Relaxed structures: P6/mmm BaAg5(0001) on Fm-3m NaBr(100)

3 cells of BaAg5(0001) on 5 of NaBr(100), with [11-20] along [001]; the film is strained by +1.1% and −2.7% in the plane and +0.9% along its normal. The learned potential PET-MAD placed the film on the substrate, for up to three pairs of terminations. DFT then relaxed up to 6 Å on each side of the interface, with the rest of the substrate held and the rest of the film rigid, and the same atoms of each slab alone.

The interface (45 Ag, 9 Ba, 35 Br and 35 Na atoms), relaxed in r2SCAN+rVV10:
124
Lattice="4.165 4.165 0 -12.4949 8.3299 0 0 0 46.08" pbc="T T F"
Br -2.081 2.077 6.814
Br -6.246 6.242 6.814
Br -2.081 6.242 6.814
Br -10.411 10.407 6.814
Br -6.246 10.407 6.814
Na -4.162 4.162 6.944
Na 0.003 4.162 6.944
Na -8.327 8.327 6.944
Na -4.162 8.327 6.944
Na -8.327 12.492 6.944
Na -2.074 2.085 9.805
Br -4.165 4.162 9.842
Br 0 4.162 9.842
Na -6.239 6.25 9.805
Na -2.074 6.25 9.805
Br -8.33 8.327 9.842
Br -4.165 8.327 9.842
Na -10.404 10.415 9.805
Na -6.239 10.415 9.805
Br -8.33 12.492 9.842
Na 0 0 12.775
Br -2.083 2.082 12.775
Br 2.083 2.082 12.775
Na -4.165 4.165 12.775
Na 0 4.165 12.775
Br -6.247 6.247 12.775
Br -2.082 6.247 12.775
Na -8.33 8.33 12.775
Na -4.165 8.33 12.775
Br -6.247 10.412 12.775
Br 0 0 15.72
Na -2.083 2.082 15.72
Na 2.083 2.082 15.72
Br -4.165 4.165 15.72
Br 0 4.165 15.72
Na -6.247 6.247 15.72
Na -2.082 6.247 15.72
Br -8.33 8.33 15.72
Br -4.165 8.33 15.72
Na -6.247 10.412 15.72
Na 0 0 18.665
Br -2.083 2.082 18.665
Br 2.083 2.082 18.665
Na -4.165 4.165 18.665
Na 0 4.165 18.665
Br -6.247 6.247 18.665
Br -2.082 6.247 18.665
Na -8.33 8.33 18.665
Na -4.165 8.33 18.665
Br -6.247 10.412 18.665
Na -2.135 1.984 21.618
Na 2.132 2.159 21.627
Br -4.279 4.033 21.558
Br -0.088 4.101 21.637
Na -2.224 6.132 21.551
Br -12.418 8.38 21.646
Br -8.22 8.445 21.621
Na -6.121 10.513 21.575
Na -6.252 6.244 21.672
Br -4.168 8.326 21.669
Na -4.529 3.721 24.366
Br -2.463 5.916 24.484
Na -7.982 8.73 24.517
Br -5.88 10.719 24.524
Br -2.293 1.846 24.604
Br 2.23 2.31 24.597
Na -0.326 3.983 24.6
Na -12.214 8.483 24.617
Br -6.219 6.187 24.688
Na -4.172 8.315 24.743
Ba 2.015 4.163 27.59
Ba -3.764 5.378 27.592
Ba -9.019 6.984 27.717
Ag -5.774 8.071 27.848
Ag -8.009 10.199 27.847
Ag -1.104 3.292 27.861
Ag -0.599 6.298 27.851
Ag -2.826 8.454 27.86
Ag -11.535 9.212 27.862
Ag -2.893 2.711 30.04
Ag -6.357 6.197 30.043
Ag -1.48 7.609 30.147
Ag -9.823 9.711 30.077
Ag -0.116 2.04 30.153
Ag -0.82 4.813 30.201
Ag -4.282 8.278 30.221
Ag -7.066 8.962 30.16
Ag -7.732 11.763 30.163
Ag -1.297 3.152 32.423
Ba 1.963 4.115 32.389
Ag -6.764 4.619 32.422
Ba -3.539 5.546 32.396
Ag -0.3 6.493 32.42
Ba -9.172 6.862 32.413
Ag -5.95 7.781 32.427
Ag -11.44 9.232 32.422
Ag -8.241 10.095 32.421
Ag -0.108 2.04 34.725
Ag -2.889 2.732 34.725
Ag -0.81 4.812 34.726
Ag -6.363 6.2 34.726
Ag -1.497 7.593 34.725
Ag -4.277 8.285 34.725
Ag -7.05 8.981 34.725
Ag -9.831 9.673 34.725
Ag -7.752 11.753 34.726
Ag -1.252 3.181 36.994
Ag -6.805 4.569 36.994
Ag -0.358 6.452 36.993
Ag -5.911 7.84 36.993
Ag -11.464 9.228 36.993
Ag -8.193 10.123 36.994
Ba 1.97 4.119 37.141
Ba -3.583 5.507 37.141
Ba -9.136 6.896 37.141
Ag -2.893 2.732 39.248
Ag -0.812 4.816 39.247
Ag -6.365 6.204 39.247
Ag -4.281 8.286 39.248
Ag -9.834 9.674 39.248
Ag -7.753 11.757 39.247
Ag -0.116 2.039 39.285
Ag -1.504 7.592 39.285
Ag -7.058 8.98 39.285

The strained slab of P6/mmm BaAg5(0001) alone (45 Ag and 9 Ba atoms), relaxed in r2SCAN+rVV10:
54
Lattice="4.165 4.165 0 -12.4949 8.3299 0 0 0 25.6" pbc="T T F"
Ba -3.889 5.252 6.863
Ba -8.87 7.088 6.93
Ba 1.965 4.126 7.089
Ag -1.195 3.253 7.318
Ag -0.731 6.221 7.308
Ag -5.724 8.124 7.317
Ag -2.856 8.371 7.313
Ag -11.525 9.152 7.316
Ag -7.885 10.307 7.308
Ag -2.918 2.692 9.487
Ag -6.361 6.192 9.452
Ag -9.808 9.7 9.494
Ag -0.117 2.029 9.587
Ag -1.479 7.61 9.604
Ag -7.075 8.948 9.603
Ag -7.738 11.766 9.644
Ag -0.813 4.788 9.656
Ag -4.281 8.284 9.683
Ba 1.967 4.111 11.838
Ba -3.547 5.536 11.798
Ba -9.172 6.857 11.811
Ag -1.298 3.141 11.867
Ag -6.765 4.621 11.87
Ag -0.305 6.478 11.87
Ag -5.955 7.769 11.87
Ag -11.428 9.242 11.867
Ag -8.247 10.081 11.867
Ag -0.107 2.034 14.166
Ag -2.888 2.726 14.166
Ag -0.809 4.805 14.167
Ag -6.363 6.194 14.167
Ag -1.496 7.587 14.166
Ag -4.276 8.279 14.166
Ag -7.049 8.975 14.166
Ag -9.83 9.667 14.166
Ag -7.751 11.747 14.167
Ag -1.251 3.175 16.435
Ag -6.804 4.563 16.435
Ag -0.357 6.446 16.434
Ag -5.91 7.834 16.434
Ag -11.463 9.222 16.434
Ag -8.193 10.117 16.435
Ba 1.971 4.113 16.582
Ba -3.582 5.501 16.582
Ba -9.136 6.889 16.582
Ag -0.115 2.033 18.726
Ag -2.892 2.726 18.689
Ag -0.811 4.81 18.688
Ag -6.364 6.198 18.688
Ag -1.503 7.586 18.726
Ag -4.28 8.279 18.689
Ag -7.057 8.974 18.726
Ag -9.834 9.668 18.689
Ag -7.753 11.751 18.688

The interface (45 Ag, 9 Ba, 35 Br and 35 Na atoms), relaxed in r2SCAN+rVV10:
124
Lattice="4.165 4.165 0 -12.4949 8.3299 0 0 0 46.08" pbc="T T F"
Br -2.081 2.077 6.871
Br -6.246 6.242 6.871
Br -2.081 6.242 6.871
Br -10.411 10.407 6.871
Br -6.246 10.407 6.871
Na -4.162 4.162 7.001
Na 0.003 4.162 7.001
Na -8.327 8.327 7.001
Na -4.162 8.327 7.001
Na -8.327 12.492 7.001
Na -2.074 2.085 9.862
Br -4.165 4.162 9.899
Br 0 4.162 9.899
Na -6.239 6.25 9.862
Na -2.074 6.25 9.862
Br -8.33 8.327 9.899
Br -4.165 8.327 9.899
Na -10.404 10.415 9.862
Na -6.239 10.415 9.862
Br -8.33 12.492 9.899
Na 0 0 12.832
Br -2.083 2.082 12.832
Br 2.083 2.082 12.832
Na -4.165 4.165 12.832
Na 0 4.165 12.832
Br -6.247 6.247 12.832
Br -2.082 6.247 12.832
Na -8.33 8.33 12.832
Na -4.165 8.33 12.832
Br -6.247 10.412 12.832
Br 0 0 15.777
Na -2.083 2.082 15.777
Na 2.083 2.082 15.777
Br -4.165 4.165 15.777
Br 0 4.165 15.777
Na -6.247 6.247 15.777
Na -2.082 6.247 15.777
Br -8.33 8.33 15.777
Br -4.165 8.33 15.777
Na -6.247 10.412 15.777
Na 0 0 18.722
Br -2.083 2.082 18.722
Br 2.083 2.082 18.722
Na -4.165 4.165 18.722
Na 0 4.165 18.722
Br -6.247 6.247 18.722
Br -2.082 6.247 18.722
Na -8.33 8.33 18.722
Na -4.165 8.33 18.722
Br -6.247 10.412 18.722
Na -6.251 6.249 21.64
Na -2.08 2.09 21.677
Na 2.08 2.078 21.653
Br -4.164 4.168 21.685
Br 0.003 4.172 21.68
Br 4.16 4.163 21.672
Na -2.082 6.248 21.692
Br -8.329 8.335 21.686
Br -4.167 8.33 21.665
Na -6.245 10.419 21.694
Br 2.061 2.069 24.606
Na -4.169 4.168 24.624
Na 0.013 4.18 24.609
Na 4.145 4.162 24.593
Br -6.259 6.245 24.581
Na -8.32 8.347 24.638
Na -4.169 8.327 24.577
Br -2.062 2.103 24.653
Br -2.079 6.264 24.682
Br -6.248 10.413 24.685
Ag -6.48 6.396 27.535
Ag -3.045 2.898 27.588
Ag 1.842 4.295 27.584
Ag -0.946 4.962 27.633
Ag -3.716 5.681 27.587
Ag -9.249 7.088 27.575
Ag -9.929 9.862 27.552
Ag -4.391 8.47 27.715
Ag -7.863 11.96 27.69
Ba -0.248 2.207 29.674
Ba -1.642 7.751 29.673
Ba -7.147 9.192 29.683
Ag 2.959 3.121 29.868
Ag -2.588 4.51 29.865
Ag 0.691 5.441 29.864
Ag -8.046 6.002 29.865
Ag -4.911 6.781 29.869
Ag -10.346 8.281 29.864
Ag -3.031 2.903 32.134
Ag 1.845 4.299 32.136
Ag -0.938 4.975 32.124
Ag -3.711 5.682 32.135
Ag -9.251 7.085 32.136
Ag -4.393 8.468 32.103
Ag -7.865 11.95 32.11
Ag -6.481 6.388 32.159
Ag -9.941 9.859 32.15
Ba -0.235 2.218 34.435
Ag 2.996 3.151 34.435
Ag -2.558 4.539 34.435
Ag 0.698 5.449 34.435
Ag -8.111 5.928 34.435
Ag -4.855 6.837 34.435
Ba -1.624 7.771 34.435
Ag -10.408 8.225 34.435
Ba -7.177 9.159 34.435
Ag -3.011 2.911 36.737
Ag 1.85 4.304 36.698
Ag -0.928 4.999 36.738
Ag -3.704 5.692 36.698
Ag -6.481 6.387 36.738
Ag -9.257 7.08 36.698
Ag -4.4 8.464 36.737
Ag -9.953 9.853 36.737
Ag -7.87 11.941 36.738
Ag 2.948 3.202 39.005
Ag -2.605 4.59 39.005
Ag 0.743 5.412 39.014
Ag -8.158 5.978 39.005
Ag -4.81 6.801 39.014
Ag -10.363 8.189 39.014
Ba -0.237 2.223 39.234
Ba -1.625 7.777 39.234
Ba -7.178 9.165 39.234

The strained slab of P6/mmm BaAg5(0001) alone (45 Ag and 9 Ba atoms), relaxed in r2SCAN+rVV10:
54
Lattice="4.165 4.165 0 -12.4949 8.3299 0 0 0 25.6" pbc="T T F"
Ag -3.009 2.899 7.013
Ag 1.85 4.287 6.98
Ag -0.926 4.982 7.01
Ag -3.703 5.676 6.98
Ag -6.48 6.371 7.01
Ag -9.256 7.064 6.98
Ag -4.397 8.452 7.013
Ag -9.951 9.841 7.013
Ag -7.868 11.924 7.01
Ba -0.232 2.205 9.04
Ba -1.621 7.759 9.04
Ba -7.174 9.147 9.04
Ag 3 3.142 9.262
Ag -2.553 4.53 9.262
Ag 0.7 5.432 9.262
Ag -8.106 5.919 9.262
Ag -4.853 6.82 9.262
Ag -10.407 8.209 9.262
Ag -3.008 2.899 11.519
Ag 1.852 4.287 11.528
Ag -0.925 4.981 11.521
Ag -3.702 5.675 11.528
Ag -6.479 6.369 11.521
Ag -9.255 7.064 11.528
Ag -4.396 8.452 11.519
Ag -9.95 9.84 11.519
Ag -7.867 11.923 11.521
Ba -0.23 2.204 13.824
Ag 3.001 3.137 13.824
Ag -2.552 4.525 13.824
Ag 0.704 5.435 13.824
Ag -8.105 5.914 13.824
Ag -4.849 6.823 13.824
Ba -1.618 7.757 13.824
Ag -10.403 8.211 13.824
Ba -7.171 9.146 13.824
Ag -3.006 2.897 16.126
Ag 1.855 4.29 16.087
Ag -0.922 4.985 16.127
Ag -3.698 5.678 16.087
Ag -6.476 6.373 16.127
Ag -9.251 7.067 16.087
Ag -4.394 8.451 16.126
Ag -9.947 9.839 16.126
Ag -7.864 11.927 16.127
Ag 2.954 3.188 18.394
Ag -2.599 4.576 18.394
Ag 0.749 5.398 18.404
Ag -8.153 5.965 18.394
Ag -4.804 6.787 18.404
Ag -10.357 8.175 18.404
Ba -0.231 2.209 18.624
Ba -1.619 7.763 18.624
Ba -7.173 9.151 18.624
